Relaxed structures: I-42m NiSi3P4(100) on P21/c TaON(100)

1 cell of NiSi3P4(100) on 2 of TaON(100), with [010] along [010]; the film is strained by +0.1% and −2.4% in the plane and +1.4% along its normal. The learned potential PET-MAD placed the film on the substrate, for up to three pairs of terminations. DFT then relaxed up to 6 Å on each side of the interface, with the rest of the substrate held and the rest of the film rigid, and the same atoms of each slab alone.

The interface (32 N, 9 Ni, 32 O, 36 P, 27 Si and 32 Ta atoms), relaxed in r2SCAN+rVV10:
168
Lattice="5.0313 0 0 0 10.3478 0 0 0 56" pbc="T T F"
O 1.169 0.209 6.508
O 1.349 2.797 6.508
O 1.169 5.383 6.508
O 1.349 7.971 6.508
Ta 2.158 1.402 7.65
Ta 0.357 3.987 7.653
Ta 2.158 6.575 7.65
Ta 0.357 9.161 7.653
N 3.767 0.172 8.241
N 3.779 2.757 8.243
N 3.767 5.346 8.241
N 3.779 7.931 8.243
N 1.295 0.059 8.995
N 1.22 2.645 8.996
N 1.295 5.233 8.995
N 1.22 7.819 8.996
Ta 4.754 1.399 9.61
Ta 2.793 3.986 9.608
Ta 4.754 6.573 9.61
Ta 2.793 9.16 9.608
O 3.395 2.288 10.736
O 4.152 4.875 10.735
O 3.395 7.462 10.736
O 4.152 10.049 10.735
O 0.858 1.373 11.389
O 1.659 3.96 11.387
O 0.858 6.547 11.389
O 1.659 9.134 11.387
Ta 2.291 2.242 12.492
Ta 0.225 4.829 12.492
Ta 2.291 7.416 12.492
Ta 0.225 10.003 12.492
N 3.742 0.995 13.224
N 3.805 3.582 13.224
N 3.742 6.169 13.224
N 3.805 8.756 13.224
N 1.29 0.886 13.783
N 1.226 3.473 13.783
N 1.29 6.06 13.783
N 1.226 8.647 13.783
Ta 4.807 2.226 14.514
Ta 2.74 4.813 14.514
Ta 4.807 7.4 14.514
Ta 2.74 9.987 14.514
O 4.168 0.496 15.638
O 3.379 3.083 15.638
O 4.168 5.67 15.638
O 3.379 8.257 15.638
O 0.864 2.208 16.256
O 1.652 4.795 16.256
O 0.864 7.382 16.256
O 1.652 9.969 16.256
Ta 0.225 0.478 17.38
Ta 2.291 3.065 17.38
Ta 0.225 5.652 17.38
Ta 2.291 8.239 17.38
N 3.742 1.818 18.112
N 3.805 4.405 18.112
N 3.742 6.992 18.112
N 3.805 9.579 18.112
N 1.29 1.709 18.671
N 1.226 4.296 18.671
N 1.29 6.883 18.671
N 1.226 9.47 18.671
Ta 2.74 0.463 19.402
Ta 4.807 3.049 19.402
Ta 2.74 5.636 19.402
Ta 4.807 8.223 19.402
O 4.168 1.329 20.524
O 3.375 3.904 20.512
O 4.169 6.515 20.53
O 3.377 9.072 20.529
O 0.88 3.021 21.132
O 1.641 5.618 21.145
O 1.657 0.429 21.174
O 0.886 8.197 21.175
Ta 2.289 3.894 22.247
Ta 0.257 1.328 22.267
Ta 0.258 6.527 22.273
Ta 2.274 9.074 22.317
N 3.842 0.021 22.889
N 3.762 2.645 22.95
N 3.812 5.255 22.868
N 3.753 7.827 23.04
N 1.312 2.581 23.57
N 1.267 5.184 23.583
N 1.266 0.004 23.667
N 1.272 7.739 23.709
Ta 4.795 3.941 24.21
Ta 2.81 6.416 24.213
Ta 2.81 1.327 24.255
Ta 4.752 9.187 24.256
O 3.51 4.97 25.349
O 4.185 2.369 25.421
O 3.702 10.182 25.439
O 3.766 7.569 25.701
P 0.818 3.856 26.527
P 1.887 1.909 26.582
Si 3.873 2.765 27.188
Si 3.496 7.263 27.327
Si 1.801 5.515 27.693
Ni 1.409 0.282 27.822
P 2.537 9 28.56
P 4.936 1.42 28.719
P 0.056 6.449 28.751
P 2.866 4.024 28.943
Si 3.72 0.039 29.953
Si 1.347 2.691 30.006
Si 1.224 7.875 30.04
Ni 3.956 5.358 30.196
P 0.067 3.998 31.35
P 2.582 6.542 31.317
P 2.496 1.302 31.377
P 0.048 9.261 31.379
Ni 1.303 0.1 32.658
Si 3.817 2.682 32.662
Si 1.3 5.27 32.66
Si 3.814 7.861 32.66
P 0.089 1.331 33.924
P 2.511 9.211 33.926
P 2.603 4.04 34.009
P 5.03 6.508 34.006
Si 3.816 0.096 35.273
Si 1.299 2.687 35.273
Ni 3.819 5.274 35.271
Si 1.302 7.856 35.275
P 5.026 4.037 36.539
P 2.605 6.505 36.537
P 2.514 1.335 36.619
P 0.087 9.213 36.621
Ni 1.303 0.1 37.884
Si 3.817 2.682 37.888
Si 1.3 5.27 37.886
Si 3.814 7.861 37.885
P 0.089 1.331 39.15
P 2.603 4.04 39.234
P 5.03 6.508 39.232
P 2.511 9.211 39.152
Si 3.816 0.096 40.498
Si 1.299 2.687 40.498
Ni 3.819 5.274 40.497
Si 1.302 7.856 40.501
P 2.514 1.335 41.845
P 5.026 4.037 41.764
P 2.605 6.505 41.762
P 0.087 9.213 41.847
Ni 1.303 0.1 43.11
Si 3.817 2.682 43.114
Si 1.3 5.27 43.111
Si 3.814 7.861 43.111
P 0.058 1.277 44.391
P 2.48 3.92 44.41
P 0.06 6.584 44.435
P 2.555 9.251 44.384
Ni 3.658 5.356 45.399
Si 1.185 2.629 45.788
Si 1.431 7.882 45.761
Si 3.877 0.037 45.861
P 4.823 4.158 46.709
P 2.646 6.444 46.985
P 2.536 1.363 47.147
P 0.097 9.024 47.193
Ni 0.754 0.618 47.996
Si 0.94 5.486 48.126
Si 3.743 2.954 48.309
Si 4.186 7.3 48.562
P 0.451 2.175 49.495
P 1.939 3.896 49.508

The strained slab of I-42m NiSi3P4(100) alone (9 Ni, 36 P and 27 Si atoms), relaxed in r2SCAN+rVV10:
72
Lattice="5.0313 0 0 0 10.3478 0 0 0 38.4" pbc="T T F"
P 0.634 3.868 7.547
P 2.102 2.132 7.611
Si 3.458 7.322 8.468
Si 3.871 2.911 8.799
Si 1.632 5.472 8.932
Ni 1.786 0.513 8.995
P 0.082 1.322 9.931
P 2.481 8.997 9.89
P 4.966 6.448 10.08
P 2.748 4.124 10.345
Si 3.75 0.004 11.211
Si 1.374 2.631 11.332
Si 1.161 7.844 11.34
Ni 3.942 5.33 11.622
P 2.544 6.563 12.645
P 2.543 1.263 12.679
P 0.089 3.933 12.672
P 0.041 9.233 12.696
Ni 1.307 0.076 13.969
Si 3.821 2.659 13.973
Si 1.304 5.247 13.97
Si 3.818 7.838 13.97
P 0.092 1.308 15.234
P 2.514 9.187 15.236
P 2.606 4.016 15.319
P 0.002 6.485 15.316
Si 3.819 0.073 16.583
Si 1.302 2.664 16.583
Ni 3.822 5.25 16.581
Si 1.305 7.833 16.585
P 5.03 4.013 17.849
P 2.608 6.482 17.847
P 2.518 1.311 17.929
P 0.091 9.19 17.932
Ni 1.307 0.076 19.194
Si 3.821 2.659 19.198
Si 1.304 5.247 19.196
Si 3.818 7.838 19.196
P 0.092 1.308 20.46
P 2.606 4.016 20.545
P 0.002 6.485 20.542
P 2.514 9.187 20.462
Si 3.819 0.073 21.809
Si 1.302 2.664 21.809
Ni 3.822 5.25 21.807
Si 1.305 7.833 21.811
P 5.03 4.013 23.075
P 2.608 6.482 23.073
P 2.518 1.311 23.155
P 0.091 9.19 23.158
Ni 1.307 0.076 24.42
Si 3.821 2.659 24.424
Si 1.304 5.247 24.422
Si 3.818 7.838 24.422
P 0.062 1.253 25.702
P 2.483 3.897 25.72
P 0.063 6.56 25.746
P 2.558 9.227 25.695
Ni 3.661 5.333 26.709
Si 1.189 2.605 27.098
Si 1.434 7.859 27.071
Si 3.88 0.014 27.172
P 4.826 4.135 28.02
P 2.65 6.421 28.296
P 2.539 1.34 28.457
P 0.101 9 28.504
Ni 0.757 0.595 29.306
Si 0.944 5.463 29.436
Si 3.746 2.931 29.619
Si 4.19 7.277 29.872
P 0.454 2.151 30.805
P 1.942 3.873 30.818

The interface (32 N, 9 Ni, 32 O, 36 P, 27 Si and 32 Ta atoms), relaxed in r2SCAN+rVV10:
168
Lattice="5.0313 0 0 0 10.3478 0 0 0 57.6" pbc="T T F"
O 1.169 0.209 7.287
O 1.349 2.797 7.287
O 1.169 5.383 7.287
O 1.349 7.971 7.287
Ta 2.158 1.402 8.429
Ta 0.357 3.987 8.432
Ta 2.158 6.575 8.429
Ta 0.357 9.161 8.432
N 3.767 0.172 9.02
N 3.779 2.757 9.022
N 3.767 5.346 9.02
N 3.779 7.931 9.022
N 1.295 0.059 9.774
N 1.22 2.645 9.775
N 1.295 5.233 9.774
N 1.22 7.819 9.775
Ta 4.754 1.399 10.389
Ta 2.793 3.986 10.387
Ta 4.754 6.573 10.389
Ta 2.793 9.16 10.387
O 3.395 2.288 11.515
O 4.152 4.875 11.514
O 3.395 7.462 11.515
O 4.152 10.049 11.514
O 0.858 1.373 12.168
O 1.659 3.96 12.166
O 0.858 6.547 12.168
O 1.659 9.134 12.166
Ta 2.291 2.242 13.271
Ta 0.225 4.829 13.271
Ta 2.291 7.416 13.271
Ta 0.225 10.003 13.271
N 3.742 0.995 14.003
N 3.805 3.582 14.003
N 3.742 6.169 14.003
N 3.805 8.756 14.003
N 1.29 0.886 14.562
N 1.226 3.473 14.562
N 1.29 6.06 14.562
N 1.226 8.647 14.562
Ta 4.807 2.226 15.293
Ta 2.74 4.813 15.293
Ta 4.807 7.4 15.293
Ta 2.74 9.987 15.293
O 4.168 0.496 16.417
O 3.379 3.083 16.417
O 4.168 5.67 16.417
O 3.379 8.257 16.417
O 0.864 2.208 17.035
O 1.652 4.795 17.035
O 0.864 7.382 17.035
O 1.652 9.969 17.035
Ta 0.225 0.478 18.159
Ta 2.291 3.065 18.159
Ta 0.225 5.652 18.159
Ta 2.291 8.239 18.159
N 3.742 1.818 18.89
N 3.805 4.405 18.89
N 3.742 6.992 18.89
N 3.805 9.579 18.89
N 1.29 1.709 19.45
N 1.226 4.296 19.45
N 1.29 6.883 19.45
N 1.226 9.47 19.45
Ta 2.74 0.463 20.181
Ta 4.807 3.049 20.181
Ta 2.74 5.636 20.181
Ta 4.807 8.223 20.181
O 4.171 1.311 21.303
O 3.374 3.904 21.296
O 4.173 6.489 21.291
O 3.37 9.091 21.295
O 1.634 0.44 21.947
O 0.863 3.017 21.941
O 1.643 5.613 21.91
O 0.871 8.202 21.92
Ta 2.279 3.892 23.042
Ta 0.237 6.483 23.034
Ta 0.246 1.298 23.081
Ta 2.258 9.091 23.057
N 3.717 2.607 23.701
N 3.796 5.223 23.721
N 3.737 7.843 23.661
N 3.782 0.065 23.763
N 1.223 5.146 24.332
N 1.293 2.556 24.411
N 1.271 7.738 24.367
N 1.219 10.311 24.447
Ta 4.786 3.881 24.977
Ta 2.779 6.518 24.995
Ta 4.71 9.052 25.022
Ta 2.85 1.346 25.12
O 4.065 7.462 26.106
O 4.046 2.351 26.183
O 3.423 4.88 26.187
O 3.631 10.099 26.257
P 0.663 4.377 27.312
P 1.72 6.343 27.352
Si 3.64 5.165 27.946
Si 1.587 2.349 28.033
Ni 4.134 9.805 28.127
Si 0.628 8.077 28.431
P 5.013 1.132 29.29
P 2.542 9.011 29.417
P 2.563 3.811 29.509
P 4.824 6.338 29.649
Si 3.837 2.48 30.739
Ni 1.23 5.091 30.728
Si 1.262 10.315 30.728
Si 3.643 7.705 30.891
P 0.058 3.866 32.037
P 2.557 1.178 32.118
P 2.368 6.304 32.084
P 4.984 9.072 32.128
Si 1.233 2.522 33.401
Si 3.75 5.113 33.401
Si 1.236 7.701 33.404
Ni 3.754 10.283 33.4
P 4.961 1.172 34.667
P 2.449 3.874 34.747
P 2.539 9.051 34.665
P 0.022 6.343 34.75
Si 3.752 2.527 36.017
Ni 1.238 5.109 36.013
Si 3.749 7.696 36.014
Si 1.235 10.287 36.014
P 0.024 3.877 37.278
P 2.445 6.346 37.28
P 2.538 1.169 37.363
P 4.965 9.048 37.36
Si 1.233 2.522 38.627
Si 3.75 5.113 38.627
Si 1.236 7.701 38.63
Ni 3.754 10.283 38.626
P 4.961 1.172 39.893
P 2.539 9.051 39.891
P 2.449 3.874 39.973
P 0.022 6.343 39.976
Si 3.752 2.527 41.243
Ni 1.238 5.109 41.239
Si 3.749 7.696 41.24
Si 1.235 10.287 41.24
P 0.024 3.877 42.504
P 2.445 6.346 42.506
P 2.538 1.169 42.589
P 4.965 9.048 42.586
Si 1.233 2.522 43.853
Si 3.75 5.113 43.853
Si 1.236 7.701 43.855
Ni 3.754 10.283 43.852
P 5.018 1.115 45.118
P 2.45 3.851 45.152
P 5.015 6.409 45.176
P 2.491 9.102 45.166
Ni 1.252 5.154 46.306
Si 3.764 2.475 46.38
Si 3.73 7.749 46.502
Si 1.196 10.302 46.707
P 5.027 3.9 47.491
P 2.462 6.312 47.646
P 2.655 1.245 47.9
P 5.008 8.859 48.015
Ni 4.604 0.57 48.599
Si 0.906 2.411 48.918
Si 3.689 4.952 48.978
Si 1.458 7.518 49.273
P 1.934 4.055 50.265
P 0.366 5.721 50.333

The strained slab of I-42m NiSi3P4(100) alone (9 Ni, 36 P and 27 Si atoms), relaxed in r2SCAN+rVV10:
72
Lattice="5.0313 0 0 0 10.3478 0 0 0 38.4" pbc="T T F"
P 0.463 4.624 7.489
P 1.949 6.355 7.513
Si 3.736 5.509 8.7
Si 0.977 8.066 8.861
Ni 4.62 9.807 9.217
Si 0.84 3.564 9.473
P 4.975 1.462 9.85
P 2.718 9.07 9.994
P 2.831 4.029 10.133
P 0.028 6.514 10.232
Si 1.141 10.261 11.101
Ni 1.198 5.009 11.262
Si 3.733 2.451 11.433
Si 3.726 7.747 11.484
P 2.373 6.306 12.616
P 2.424 1.097 12.669
P 0.009 3.857 12.651
P 4.997 9.101 12.726
Si 1.203 2.517 13.975
Si 3.72 5.108 13.976
Si 1.206 7.696 13.978
Ni 3.723 10.278 13.974
P 4.93 1.167 15.242
P 2.509 9.047 15.239
P 2.418 3.87 15.322
P 5.022 6.339 15.325
Si 3.721 2.522 16.591
Ni 1.207 5.104 16.587
Si 3.718 7.691 16.588
Si 1.204 10.282 16.589
P 2.507 1.165 17.937
P 5.024 3.873 17.852
P 2.415 6.341 17.855
P 4.934 9.043 17.935
Si 1.203 2.517 19.201
Si 3.72 5.108 19.201
Si 1.206 7.696 19.204
Ni 3.723 10.278 19.2
P 4.93 1.167 20.467
P 2.418 3.87 20.548
P 2.509 9.047 20.465
P 5.022 6.339 20.55
Si 3.721 2.522 21.817
Ni 1.207 5.104 21.813
Si 3.718 7.691 21.814
Si 1.204 10.282 21.814
P 5.024 3.873 23.078
P 2.415 6.341 23.08
P 2.507 1.165 23.163
P 4.934 9.043 23.16
Si 1.203 2.517 24.427
Si 3.72 5.108 24.427
Si 1.206 7.696 24.43
Ni 3.723 10.278 24.426
P 4.988 1.11 25.692
P 2.419 3.847 25.726
P 2.461 9.097 25.741
P 4.984 6.404 25.75
Ni 1.222 5.15 26.88
Si 3.733 2.47 26.954
Si 3.699 7.744 27.076
Si 1.165 10.297 27.281
P 4.996 3.895 28.065
P 2.432 6.308 28.22
P 2.624 1.24 28.475
P 4.978 8.854 28.59
Ni 4.574 0.565 29.173
Si 0.875 2.406 29.492
Si 3.659 4.948 29.552
Si 1.428 7.513 29.847
P 1.903 4.051 30.84
P 0.335 5.716 30.907
